Relaxed structures from a DFT study of Ga on Si's site next to N on O's site in SiO2 (P3221)

They can include metastable forms, forms that only their symmetry keeps from distorting, and reference structures, such as a clean host or a free molecule. Many lattices were held, and may come from another functional. Learned potentials proposed many of the starting structures, and made any amorphous part.

A supercell with the defect (1 Ga, 1 N, 47 O and 23 Si atoms, net moment 2 μB), relaxed in r2SCAN:
72
Lattice="0 -8.5203 -5.416 0 8.5203 -5.416 9.8384 0 -5.416" pbc="T T T"
O 8.166 0.595 -13.803
O 8.674 3.1 -13.242
O 6.365 -1.213 -13.15
Si 9.688 -4.23 -12.673
Si 7.261 0.003 -12.6
Si 9.584 4.234 -12.558
O 8.769 -3.066 -12.029
O 6.299 1.142 -11.995
O 8.671 5.406 -11.942
O 3.266 -0.59 -11.458
O 5.691 3.645 -11.522
O 8.228 -0.552 -11.424
Si 3.813 -1.977 -10.835
Si 8.693 -1.977 -10.844
Si 6.207 2.277 -10.848
Si 8.739 6.533 -10.774
O 7.652 -6.043 -10.184
O 5.267 -1.738 -10.183
O 7.658 2.498 -10.173
O 2.743 2.609 -10.198
O 2.823 -2.51 -9.678
O 7.717 -2.502 -9.675
O 0.289 1.821 -9.654
O 5.189 1.783 -9.694
O 7.902 6.027 -9.486
Si 8.656 -6.523 -9.015
Si 1.361 -2.256 -9.043
Si 6.251 -2.301 -9.028
Si 8.663 1.982 -9.016
Si 3.739 2.055 -9.05
Si 6.379 6.269 -8.982
O 5.752 -3.729 -8.474
O 0.8 -3.635 -8.418
O 8.162 0.59 -8.366
O 3.162 0.683 -8.443
O 5.749 4.88 -8.425
O 3.854 -5.496 -7.917
O 1.388 -1.136 -7.877
O 8.757 3.124 -7.871
O 3.83 3.176 -7.888
O 6.325 -1.219 -7.823
Si 4.762 -4.304 -7.314
Si 7.242 -0.044 -7.193
Si 2.25 0.08 -7.243
Si 4.813 4.284 -7.248
O 3.784 -3.154 -6.806
O 1.235 1.218 -6.682
O 1.383 -7.335 -6.556
O 6.293 1.118 -6.609
O 3.893 5.457 -6.62
O 0.757 -4.828 -6.06
O 5.711 3.626 -6.079
O 8.192 -0.616 -6.013
O 3.17 -0.355 -6.009
O 0.695 3.658 -5.978
Ga 4.023 -1.871 -5.587
Si 1.287 -6.199 -5.407
Si 1.243 2.24 -5.429
Si 6.207 2.228 -5.439
O 5.6 -1.636 -4.809
O 2.719 2.451 -4.818
O 0.415 6.763 -4.848
O 0.313 -1.761 -4.74
O 5.185 1.687 -4.317
N 2.767 -2.467 -4.168
O 0.277 1.706 -4.248
Si 3.732 1.928 -3.672
Si 1.155 -2.246 -3.472
O 3.189 0.556 -3.004
O 0.693 -3.656 -2.895
O 1.314 -1.131 -2.339
Si 2.304 0.027 -1.764

A supercell with the defect (1 Ga, 1 N, 47 O and 23 Si atoms, net moment 2 μB), relaxed in HSE06:
72
Lattice="0 -8.5203 -5.416 0 8.5203 -5.416 9.8384 0 -5.416" pbc="T T T"
O 8.172 0.606 -13.793
O 8.687 3.108 -13.252
O 6.374 -1.205 -13.157
Si 9.69 -4.228 -12.675
Si 7.269 0.004 -12.6
Si 9.595 4.232 -12.557
O 8.775 -3.071 -12.022
O 6.307 1.132 -11.984
O 8.683 5.395 -11.934
O 3.269 -0.603 -11.464
O 5.698 3.633 -11.534
O 8.234 -0.56 -11.432
Si 3.81 -1.984 -10.831
Si 8.69 -1.981 -10.845
Si 6.202 2.271 -10.847
Si 8.737 6.525 -10.774
O 7.639 -6.045 -10.171
O 5.252 -1.735 -10.167
O 7.641 2.495 -10.159
O 2.728 2.629 -10.187
O 2.81 -2.516 -9.688
O 7.703 -2.5 -9.688
O 0.277 1.822 -9.668
O 5.17 1.788 -9.707
O 7.891 6.025 -9.495
Si 3.73 2.069 -9.053
Si 8.655 -6.519 -9.015
Si 1.358 -2.252 -9.044
Si 6.248 -2.297 -9.028
Si 8.658 1.986 -9.014
Si 6.376 6.272 -8.98
O 5.76 -3.722 -8.469
O 0.798 -3.623 -8.411
O 8.168 0.6 -8.355
O 3.152 0.703 -8.448
O 5.756 4.887 -8.411
O 3.865 -5.49 -7.928
O 1.399 -1.129 -7.888
O 8.761 3.132 -7.879
O 3.837 3.188 -7.895
O 6.334 -1.214 -7.828
Si 4.772 -4.306 -7.318
Si 7.25 -0.046 -7.192
Si 2.257 0.082 -7.249
Si 4.821 4.282 -7.244
O 3.802 -3.162 -6.798
O 1.24 1.205 -6.672
O 6.303 1.108 -6.599
O 3.906 5.448 -6.607
O 1.399 -7.339 -6.544
O 0.755 -4.836 -6.071
O 5.714 3.611 -6.084
O 8.194 -0.63 -6.021
O 3.184 -0.363 -6.034
O 0.703 3.644 -5.986
Ga 4.031 -1.866 -5.608
Si 1.284 -6.199 -5.408
Si 1.239 2.23 -5.427
Si 6.204 2.219 -5.437
O 5.579 -1.645 -4.794
O 2.706 2.443 -4.806
O 0.405 6.764 -4.84
O 0.299 -1.765 -4.727
O 0.262 1.707 -4.257
O 5.174 1.682 -4.327
N 2.75 -2.459 -4.187
Si 3.73 1.929 -3.671
Si 1.145 -2.239 -3.464
O 3.195 0.564 -2.992
O 0.704 -3.648 -2.881
O 1.322 -1.122 -2.343
Si 2.312 0.026 -1.76

A supercell with the defect (1 Ga, 1 N, 47 O and 23 Si atoms, net moment 2 μB), relaxed in PBEsol:
72
Lattice="0 -8.5203 -5.416 0 8.5203 -5.416 9.8384 0 -5.416" pbc="T T T"
O 8.162 0.577 -13.818
O 8.666 3.09 -13.229
O 6.341 -1.222 -13.146
Si 9.677 -4.234 -12.67
Si 7.246 0.003 -12.604
Si 9.59 4.239 -12.567
O 8.747 -3.058 -12.043
O 6.277 1.158 -12.016
O 8.668 5.422 -11.965
O 5.68 3.669 -11.495
O 3.264 -0.567 -11.439
O 8.211 -0.537 -11.408
Si 3.812 -1.971 -10.834
Si 8.688 -1.974 -10.842
Si 6.208 2.284 -10.846
Si 8.742 6.541 -10.777
O 7.678 -6.028 -10.203
O 5.281 -1.73 -10.196
O 7.677 2.508 -10.193
O 2.764 2.606 -10.214
O 2.835 -2.522 -9.663
O 7.729 -2.516 -9.655
O 5.211 1.768 -9.672
O 0.311 1.802 -9.638
O 7.91 6.015 -9.482
Si 8.664 -6.53 -9.016
Si 1.361 -2.264 -9.037
Si 6.248 -2.308 -9.023
Si 3.744 2.043 -9.045
Si 8.665 1.974 -9.017
Si 6.373 6.267 -8.995
O 5.742 -3.746 -8.48
O 5.733 4.866 -8.455
O 0.795 -3.658 -8.43
O 8.156 0.569 -8.386
O 3.167 0.656 -8.448
O 3.83 -5.503 -7.889
O 1.374 -1.154 -7.85
O 8.736 3.108 -7.851
O 3.813 3.16 -7.867
O 6.303 -1.227 -7.805
Si 4.747 -4.298 -7.303
Si 4.803 4.287 -7.254
Si 7.232 -0.042 -7.192
Si 2.245 0.073 -7.234
O 3.763 -3.131 -6.813
O 1.226 1.224 -6.688
O 1.365 -7.325 -6.579
O 6.277 1.135 -6.624
O 3.874 5.47 -6.637
O 5.716 3.656 -6.07
O 0.752 -4.812 -6.04
O 8.193 -0.592 -6
O 3.177 -0.344 -5.986
O 0.704 3.679 -5.969
Ga 4.018 -1.873 -5.569
Si 1.292 -6.2 -5.409
Si 1.251 2.25 -5.426
Si 6.216 2.244 -5.441
O 0.426 6.778 -4.852
O 0.323 -1.747 -4.757
O 5.615 -1.623 -4.84
O 2.741 2.468 -4.83
O 5.21 1.696 -4.296
N 2.791 -2.464 -4.168
O 0.296 1.703 -4.231
Si 3.739 1.93 -3.667
Si 1.179 -2.254 -3.492
O 3.196 0.54 -3.019
O 0.702 -3.677 -2.924
O 1.311 -1.148 -2.331
Si 2.301 0.026 -1.768

A supercell with the defect (1 Ga, 1 N, 47 O and 23 Si atoms, net moment 2 μB), relaxed in RPBE:
72
Lattice="0 -8.5203 -5.416 0 8.5203 -5.416 9.8384 0 -5.416" pbc="T T T"
O 8.158 0.562 -13.835
O 8.655 3.077 -13.217
O 6.329 -1.231 -13.128
Si 9.674 -4.235 -12.662
Si 7.24 0.005 -12.605
Si 9.581 4.238 -12.565
O 8.733 -3.055 -12.045
O 6.267 1.168 -12.026
O 8.649 5.427 -11.974
O 5.681 3.687 -11.477
O 3.265 -0.551 -11.435
O 8.216 -0.52 -11.402
Si 3.809 -1.966 -10.837
Si 8.694 -1.965 -10.84
Si 6.216 2.291 -10.842
Si 8.737 6.545 -10.777
O 7.698 -6.014 -10.217
O 5.289 -1.728 -10.21
O 7.696 2.521 -10.201
O 2.784 2.614 -10.223
O 2.84 -2.524 -9.654
O 5.231 1.757 -9.656
O 7.742 -2.515 -9.64
O 0.328 1.789 -9.631
O 7.911 6.004 -9.477
Si 8.671 -6.536 -9.019
Si 1.357 -2.267 -9.034
Si 6.248 -2.31 -9.024
Si 3.752 2.031 -9.045
Si 8.676 1.971 -9.017
Si 6.37 6.263 -8.989
O 5.741 -3.757 -8.484
O 3.166 0.632 -8.469
O 5.721 4.852 -8.465
O 0.796 -3.674 -8.435
O 8.162 0.552 -8.404
O 3.828 -5.527 -7.872
O 1.351 -1.158 -7.837
O 6.282 -1.225 -7.8
O 3.8 3.14 -7.849
O 8.729 3.096 -7.832
Si 4.74 -4.306 -7.3
Si 4.79 4.284 -7.251
Si 7.228 -0.037 -7.2
Si 2.237 0.076 -7.239
O 3.734 -3.146 -6.822
O 1.221 1.243 -6.701
O 1.359 -7.31 -6.597
O 6.272 1.156 -6.646
O 3.847 5.472 -6.648
O 5.715 3.678 -6.055
O 0.757 -4.792 -6.021
O 8.192 -0.576 -5.997
O 3.171 -0.326 -5.984
O 0.71 3.701 -5.959
Ga 4.024 -1.869 -5.583
Si 1.301 -6.193 -5.408
Si 1.263 2.263 -5.427
Si 6.225 2.254 -5.444
O 0.428 6.785 -4.857
O 0.342 -1.737 -4.769
O 5.622 -1.601 -4.832
O 2.762 2.486 -4.839
O 5.231 1.684 -4.288
O 0.319 1.702 -4.221
N 2.801 -2.491 -4.145
Si 3.749 1.919 -3.671
Si 1.175 -2.259 -3.488
O 3.197 0.517 -3.039
O 0.695 -3.692 -2.936
O 1.291 -1.152 -2.319
Si 2.295 0.027 -1.774

A supercell with the defect (1 Ga, 1 N, 95 O and 47 Si atoms, net moment 2 μB), relaxed in r2SCAN:
144
Lattice="-12.2981 4.2602 0 -2.4596 -12.7805 0 7.3788 4.2602 10.8321" pbc="T T T"
Si -6.044 -10.522 0.012
Si -8.521 -6.255 0.014
Si -13.451 -6.24 0.017
Si -3.61 -6.238 0.01
Si -10.99 -2.019 0.002
Si -1.194 -2.01 0.025
O -4.575 -10.348 0.643
O -11.986 -6 0.641
O -9.531 -1.746 0.627
O -4.618 -1.68 0.601
O -7.089 2.482 0.647
O -7.077 -5.979 0.674
O -2.143 -6.024 0.657
O -12.023 2.461 0.653
O -7.071 -2.456 1.144
O -9.558 1.721 1.114
O -2.123 -11.095 1.163
O -9.53 -6.761 1.171
O -4.62 -6.717 1.172
O -11.974 -2.532 1.171
O -2.196 -2.488 1.194
O -4.612 1.766 1.159
Si -3.586 -10.871 1.806
Si -1.142 -6.574 1.808
Si -10.99 -6.515 1.807
Si -6.07 -6.491 1.836
Si -8.527 -2.236 1.799
Si -3.672 -2.235 1.791
Si -11 1.96 1.803
Si -6.071 1.996 1.805
O -1.635 -7.998 2.378
O -11.517 -7.901 2.44
O -6.589 -7.894 2.445
O -9.055 -3.624 2.432
O -4.265 -3.615 2.362
O -1.674 0.526 2.429
O -11.508 0.573 2.456
O -6.577 0.616 2.466
O -3.51 -9.775 2.977
O -1.062 -5.478 3.004
O -10.92 -5.398 2.973
O -6.035 -5.397 3.027
O -3.605 -1.152 2.99
O 1.395 -1.172 2.959
O -8.468 -1.123 2.969
O -6.008 3.126 2.96
Si -2.616 -8.558 3.55
Si -7.524 -8.517 3.602
Si -0.129 -4.314 3.636
Si -9.987 -4.243 3.599
Si -5.15 -4.17 3.606
Si -7.542 0.023 3.624
Si -2.623 -0.035 3.613
Si -9.996 4.259 3.601
O -3.593 -7.401 4.039
O -8.461 -7.37 4.246
O -6.131 -3.003 4.167
O -3.531 1.143 4.243
O 1.353 1.144 4.226
O -8.493 1.185 4.217
O -1.072 -3.158 4.251
O -10.919 -3.112 4.265
O -1.689 -9.123 4.76
O -9.046 -4.861 4.762
O 0.825 -4.892 4.808
O -4.205 -4.585 4.828
O -1.695 -0.66 4.778
O -6.644 -0.553 4.841
O -4.151 3.642 4.782
O -9.064 3.67 4.786
Ga -3.345 -6.1 5.241
Si -8.565 -6.252 5.398
Si 1.379 -6.267 5.448
Si -6.093 -1.964 5.407
Si -1.156 -2.041 5.415
Si -8.546 2.275 5.409
Si -3.622 2.254 5.411
Si 1.29 2.27 5.389
O -1.779 -5.841 6.028
O -9.424 -1.76 6.008
O -4.608 -1.759 6.01
O -7.079 2.487 6.049
O 2.752 2.503 6.033
O -7.115 -6 6.092
O 0.296 -1.777 6.066
O -2.17 2.514 6.059
N -4.627 -6.706 6.629
O -7.016 -2.505 6.626
O -2.157 -2.537 6.581
O 2.764 -2.494 6.581
O -4.623 1.752 6.581
O 0.298 1.759 6.561
O -7.092 6.024 6.569
O 0.51 -6.792 6.711
Si -0.994 -6.499 7.247
Si -8.492 -2.264 7.23
Si -3.625 -2.274 7.186
Si 1.306 -2.261 7.231
Si -6.089 1.971 7.217
Si -1.154 2.01 7.21
Si 3.742 2.01 7.207
Si -6.235 -6.49 7.332
O -1.666 -7.876 7.789
O -4.155 -3.654 7.846
O -9.033 -3.649 7.861
O 0.808 -3.649 7.882
O -6.601 0.589 7.869
O -1.671 0.632 7.865
O 3.234 0.624 7.851
O -4.22 4.876 7.913
O -3.549 -1.148 8.35
O -1.085 3.161 8.346
O 3.826 -5.412 8.406
O 1.373 -1.138 8.394
O -6.049 3.078 8.4
O 3.82 3.133 8.366
O -0.971 -5.48 8.51
O -6.049 -5.374 8.459
Si 2.305 -8.512 9.017
Si -5.068 -4.217 9.048
Si -7.545 0.003 9.047
Si -2.614 -0.011 9.01
Si 2.31 0.012 9.028
Si -0.131 4.304 8.97
Si -0.084 -4.265 9.081
Si -5.146 4.217 9.08
O -5.999 -3.059 9.647
O -1.077 5.463 9.591
O 1.374 -7.365 9.661
O -1.047 -3.13 9.701
O 3.825 -3.096 9.671
O -3.549 1.136 9.657
O 1.376 1.167 9.657
O -6.077 5.369 9.706
O -4.145 -4.849 10.21
O 0.882 -4.833 10.248
O -6.627 -0.597 10.237
O -1.686 -0.632 10.177
O 3.263 -0.592 10.187
O -4.171 3.623 10.212
O 5.692 3.629 10.181
O 0.777 3.685 10.153
Si 1.302 2.304 10.805
Si -1.161 6.526 10.815
